Relaxed crystal structures

BaAg2Sb2 (I4/mmm), relaxed in r2SCAN+rVV10:
{"group": "I4/mmm", "cell": {"a": 4.792, "c": 11.86}, "sites": [["Ba", "2a", 0, 0, 0], ["Ag", "4d", 0, 0.5, 0.25], ["Sb", "4e", 0, 0, 0.3771]]}

Ba2LaSb2 (P-3m1), relaxed in r2SCAN+rVV10:
{"group": "P-3m1", "cell": {"a": 4.803, "c": 12.111}, "sites": [["La", "1a", 0, 0, 0], ["Sb", "2d", "1/3", "2/3", 0.1501], ["Ba", "2d", "2/3", "1/3", 0.3082]]}

La2CuSb2 (P-4m2), relaxed in r2SCAN+rVV10:
{"group": "P-4m2", "cell": {"a": 4.619, "c": 6.681}, "sites": [["Cu", "1a", 0, 0, 0], ["Sb", "2g", 0, 0.5, 0.2291], ["La", "2g", 0, 0.5, 0.72]]}

La2PdSb2 (P-6m2), relaxed in r2SCAN+rVV10:
{"group": "P-6m2", "cell": {"a": 4.601, "c": 8.071}, "sites": [["La", "2g", 0, 0, 0.2532], ["Pd", "1c", "1/3", "2/3", 0], ["Sb", "1e", "2/3", "1/3", 0], ["Sb", "1d", "1/3", "2/3", 0.5]]}

La2PdSb2 (P-4m2), relaxed in r2SCAN+rVV10:
{"group": "P-4m2", "cell": {"a": 4.696, "c": 6.752}, "sites": [["Pd", "1a", 0, 0, 0], ["Sb", "2g", 0, 0.5, 0.2359], ["La", "2g", 0, 0.5, 0.7263]]}

Y2NiSb2 (P-4m2), relaxed in r2SCAN+rVV10:
{"group": "P-4m2", "cell": {"a": 4.396, "c": 6.325}, "sites": [["Ni", "1a", 0, 0, 0], ["Sb", "2g", 0, 0.5, 0.2299], ["Y", "2g", 0, 0.5, 0.7246]]}

RbCd2Sb2 (I4/mmm), relaxed in PBEsol:
{"group": "I4/mmm", "cell": {"a": 4.703, "c": 13.658}, "sites": [["Rb", "2a", 0, 0, 0], ["Cd", "4d", 0, 0.5, 0.25], ["Sb", "4e", 0, 0, 0.3766]]}

BaAg2Sb2 (C2/m), relaxed in r2SCAN+rVV10:
{"group": "I2/m", "cell": {"a": 4.925, "b": 4.795, "c": 11.406, "beta": 89.69}, "sites": [["Ba", "2a", 0, 0, 0], ["Ag", "4i", 0.5754, 0, 0.2445], ["Sb", "4i", 0.0672, 0, 0.3736]]}

SrAg2Sb2 (C2/m), relaxed in PBEsol:
{"group": "I2/m", "cell": {"a": 4.843, "b": 4.671, "c": 11.212, "beta": 90.86}, "sites": [["Sr", "2a", 0, 0, 0], ["Ag", "4i", 0.5835, 0, 0.2424], ["Sb", "4i", 0.0833, 0, 0.3743]]}

BaHg2Sb2 (I4/mmm), relaxed in PBEsol:
{"group": "I4/mmm", "cell": {"a": 4.767, "c": 13.166}, "sites": [["Ba", "2a", 0, 0, 0], ["Hg", "4d", 0, 0.5, 0.25], ["Sb", "4e", 0, 0, 0.383]]}

RaRu2Sb2 (I4/mmm), relaxed in r2SCAN+rVV10:
{"group": "I4/mmm", "cell": {"a": 4.453, "c": 12.762}, "sites": [["Ra", "2a", 0, 0, 0], ["Ru", "4d", 0, 0.5, 0.25], ["Sb", "4e", 0, 0, 0.3518]]}

RbIr2Sb2 (I4/mmm), relaxed in r2SCAN+rVV10:
{"group": "I4/mmm", "cell": {"a": 4.162, "c": 14.927}, "sites": [["Rb", "2a", 0, 0, 0], ["Ir", "4d", 0, 0.5, 0.25], ["Sb", "4e", 0, 0, 0.3535]]}
